Relaxed crystal structures

CaIn2S4 (Imma), relaxed in r2SCAN:
{"group": "Imma", "cell": {"a": 7.748, "b": 7.956, "c": 10.992}, "sites": [["Ca", "4c", 0.25, 0.25, 0.25], ["In", "4a", 0, 0, 0], ["In", "4e", 0, 0.25, 0.6382], ["S", "8h", 0, 0.0065, 0.2368], ["S", "8i", 0.2342, 0.25, 0.997]]}

CaGa2S4 (Imma), relaxed in r2SCAN:
{"group": "Imma", "cell": {"a": 7.371, "b": 7.67, "c": 10.416}, "sites": [["Ca", "4c", 0.25, 0.25, 0.25], ["Ga", "4a", 0, 0, 0], ["Ga", "4e", 0, 0.25, 0.6422], ["S", "8h", 0, -0.0048, 0.2338], ["S", "8i", 0.2367, 0.25, 0.9899]]}

SrIn2S4 (Imma), relaxed in r2SCAN:
{"group": "Imma", "cell": {"a": 7.874, "b": 8.199, "c": 11.132}, "sites": [["Sr", "4c", 0.25, 0.25, 0.25], ["In", "4a", 0, 0, 0], ["In", "4e", 0, 0.25, 0.6413], ["S", "8h", 0, -0.0026, 0.2331], ["S", "8i", 0.2325, 0.25, 0.9894]]}

MgGa2S4 (Imma), relaxed in r2SCAN:
{"group": "Imma", "cell": {"a": 7.197, "b": 7.295, "c": 10.182}, "sites": [["Mg", "4c", 0.25, 0.25, 0.25], ["Ga", "4a", 0, 0, 0], ["Ga", "4e", 0, 0.25, 0.6362], ["S", "8h", 0, 0.0096, 0.2388], ["S", "8i", 0.2375, 0.25, 1.0014]]}

CaAl2S4 (Imma), relaxed in r2SCAN:
{"group": "Imma", "cell": {"a": 7.269, "b": 7.537, "c": 10.4}, "sites": [["Ca", "4c", 0.25, 0.25, 0.25], ["Al", "4a", 0, 0, 0], ["Al", "4e", 0, 0.25, 0.6402], ["S", "8h", 0, -0.0094, 0.232], ["S", "8i", 0.2344, 0.25, 0.9901]]}

MgIn2S4 (Imma), relaxed in LDA:
{"group": "Imma", "cell": {"a": 7.476, "b": 7.557, "c": 10.578}, "sites": [["Mg", "4c", 0.25, 0.25, 0.25], ["In", "4a", 0, 0, 0], ["In", "4e", 0, 0.25, 0.6349], ["S", "8h", 0, 0.0233, 0.2422], ["S", "8i", 0.238, 0.25, 0.009]]}
